Relaxed structures from a DFT study of gaseous LaBr; name: lanthanum monobromide

They can include metastable forms and fragments. An ion may have rearranged or come apart. Learned potentials proposed many of the starting structures.

The neutral form of LaBr (1 Br and 1 La atoms, singlet), relaxed in ωB97X-D3(BJ):
2
pbc="F F F"
La 1.314 -0.024 0.21
Br -1.314 0.024 -0.21

The cation of LaBr (1 Br and 1 La atoms, charge +1, doublet), relaxed in ωB97X-D3(BJ):
2
pbc="F F F"
La 1.296 -0.044 0.175
Br -1.296 0.044 -0.175

The anion of LaBr (1 Br and 1 La atoms, charge -1, doublet), relaxed in ωB97X-D3(BJ):
2
pbc="F F F"
La 1.373 -0.031 0.187
Br -1.373 0.031 -0.187
